Relaxed crystal structures

NaGaO2 (Pna21), relaxed in r2SCANh:
{"group": "Pna2_1", "cell": {"a": 5.506, "b": 7.165, "c": 5.272}, "sites": [["Na", "4a", 0.0676, 0.6225, 0.992], ["Ga", "4a", 0.064, 0.1261, 0.0078], ["O", "4a", 0.0398, 0.0886, 0.3531], ["O", "4a", 0.3872, 0.1635, 0.9274]]}

LiZn2GaO4 (Pc), relaxed in r2SCANh:
{"group": "Pn", "cell": {"a": 6.34, "b": 5.521, "c": 5.101, "beta": 90.1}, "sites": [["Li", "2a", 0.75, 0.3314, 0], ["Zn", "2a", 0.2487, 0.3367, 0.0012], ["Zn", "2a", 0.4993, 0.8343, 0.0014], ["Ga", "2a", -0.0003, 0.8323, 0.0038], ["O", "2a", 0.7383, 0.3265, 0.3868], ["O", "2a", 0.2604, 0.3267, 0.3881], ["O", "2a", 0.5006, 0.8507, 0.3881], ["O", "2a", -0.0014, 0.8309, 0.3661]]}

Na3GaGeO5 (Pna21), relaxed in r2SCANh:
{"group": "Pna2_1", "cell": {"a": 6.353, "b": 16.314, "c": 5.02}, "sites": [["Na", "4a", 0.1459, 0.0328, 0.97], ["Na", "4a", 0.2263, 0.2216, 0.9577], ["Na", "4a", 0.0756, 0.823, 0.9549], ["Ga", "4a", 0.1975, 0.415, -0.0057], ["Ge", "4a", 0.103, 0.6073, -0.0019], ["O", "4a", 0.2809, 0.5244, 0.9362], ["O", "4a", 0.1454, 0.4151, 0.3623], ["O", "4a", 0.0611, 0.6088, 0.3475], ["O", "4a", 0.4128, 0.3487, 0.9262], ["O", "4a", 0.2204, 0.6972, 0.9106]]}

Na3GaGeO5 (Pna21), relaxed in r2SCAN:
{"group": "Pna2_1", "cell": {"a": 5.878, "b": 18.039, "c": 5.098}, "sites": [["Na", "4a", 0.1767, 0.0014, 0.9712], ["Na", "4a", 0.6839, 0.0993, 0.9731], ["Na", "4a", 0.8431, 0.2015, 0.485], ["Ga", "4a", 0.1943, 0.2034, 0.0037], ["Ge", "4a", 0.3365, 0.1028, 0.4988], ["O", "4a", 0.8868, 0.2176, 0.935], ["O", "4a", 0.2064, 0.1843, 0.3618], ["O", "4a", 0.2987, 0.1183, 0.8457], ["O", "4a", 0.6243, 0.1045, 0.4323], ["O", "4a", 0.1986, 0.0211, 0.4255]]}

Na3GaTiO5 (Pna21), relaxed in r2SCANh:
{"group": "Pna2_1", "cell": {"a": 5.823, "b": 18.039, "c": 5.282}, "sites": [["Na", "4a", 0.1761, 0.0028, 0.9712], ["Na", "4a", 0.6819, 0.1015, 0.9716], ["Na", "4a", 0.8367, 0.2024, 0.4765], ["Ga", "4a", 0.1862, 0.2042, -0.0097], ["Ti", "4a", 0.3311, 0.1035, 0.488], ["O", "4a", 0.8787, 0.2175, 0.9109], ["O", "4a", 0.1976, 0.1866, 0.3335], ["O", "4a", 0.2946, 0.1194, 0.8367], ["O", "4a", 0.6258, 0.1025, 0.4141], ["O", "4a", 0.2029, 0.0181, 0.4093]]}

Na3GaSnO5 (Pna21), relaxed in r2SCAN:
{"group": "Pna2_1", "cell": {"a": 5.945, "b": 18.763, "c": 5.187}, "sites": [["Na", "4a", 0.1725, 0.0013, 0.9557], ["Na", "4a", 0.7058, 0.105, 0.959], ["Na", "4a", 0.8512, 0.2044, 0.4713], ["Ga", "4a", 0.2005, 0.2055, -0.0132], ["Sn", "4a", 0.3444, 0.1014, 0.4769], ["O", "4a", 0.8986, 0.2211, 0.9085], ["O", "4a", 0.2064, 0.1904, 0.3405], ["O", "4a", 0.3002, 0.1192, 0.8562], ["O", "4a", 0.6626, 0.106, 0.4121], ["O", "4a", 0.2015, 0.0118, 0.4069]]}

Na4Ga2SnO7 (P21), relaxed in r2SCANh:
{"group": "P112_1", "cell": {"a": 5.752, "b": 13.271, "c": 5.23, "gamma": 101.99}, "sites": [["Na", "2a", 0.1801, 0.0035, 0.956], ["Na", "2a", 0.7841, 0.1503, 0.9599], ["Na", "2a", 0.9875, 0.3004, 0.4701], ["Na", "2a", 0.5511, 0.4372, 0.4655], ["Ga", "2a", 0.3397, 0.2978, 0.984], ["Ga", "2a", 0.9037, 0.4288, 0.9821], ["Sn", "2a", 0.4155, 0.1499, 0.4749], ["O", "2a", 0.04, 0.318, 0.9054], ["O", "2a", 0.5812, 0.4087, 0.903], ["O", "2a", 0.3457, 0.2797, 0.3354], ["O", "2a", 0.9332, 0.4537, 0.3276], ["O", "2a", 0.3836, 0.1747, 0.8501], ["O", "2a", 0.7443, 0.1539, 0.4076], ["O", "2a", 0.2138, 0.0196, 0.4008]]}

Na3GaGeO5 (Pna21), relaxed in r2SCANh:
{"group": "Pna2_1", "cell": {"a": 5.865, "b": 17.987, "c": 5.085}, "sites": [["Na", "4a", 0.1763, 0.0013, 0.9712], ["Na", "4a", 0.684, 0.0993, 0.9733], ["Na", "4a", 0.8436, 0.2015, 0.485], ["Ga", "4a", 0.1944, 0.2034, 0.0038], ["Ge", "4a", 0.3366, 0.1028, 0.4991], ["O", "4a", 0.8874, 0.2178, 0.9353], ["O", "4a", 0.2071, 0.1842, 0.3617], ["O", "4a", 0.2986, 0.1184, 0.8453], ["O", "4a", 0.624, 0.1045, 0.4327], ["O", "4a", 0.199, 0.0212, 0.4256]]}

Na3GaGeO5 (P21/c), relaxed in r2SCANh:
{"group": "P2_1/a", "cell": {"a": 5.869, "b": 18.053, "c": 5.064, "beta": 89.89}, "sites": [["Na", "4e", 0.177, 0.0013, 0.2646], ["Na", "4e", 0.6839, 0.0995, 0.2716], ["Na", "4e", 0.8433, 0.2016, 0.7872], ["Ga", "4e", 0.1941, 0.2035, 0.3071], ["Ge", "4e", 0.3366, 0.103, 0.8025], ["O", "4e", 0.8872, 0.2179, 0.2393], ["O", "4e", 0.2071, 0.1842, 0.6662], ["O", "4e", 0.2981, 0.1186, 0.1503], ["O", "4e", 0.6245, 0.1048, 0.7392], ["O", "4e", 0.1997, 0.0214, 0.7313]]}

Na3GaGeO5 (P212121), relaxed in r2SCANh:
{"group": "P2_12_12_1", "cell": {"a": 5.886, "b": 18.1, "c": 5.041}, "sites": [["Na", "4a", 0.4263, 0.0019, 0.015], ["Na", "4a", 0.9349, 0.0985, 0.0141], ["Na", "4a", 0.0908, 0.2004, 0.4977], ["Ga", "4a", 0.445, 0.2034, 0.049], ["Ge", "4a", 0.5866, 0.1025, 0.5458], ["O", "4a", 0.1356, 0.2166, 0.9968], ["O", "4a", 0.4585, 0.1837, 0.4109], ["O", "4a", 0.5512, 0.1188, 0.895], ["O", "4a", 0.8734, 0.103, 0.481], ["O", "4a", 0.4474, 0.0216, 0.4747]]}
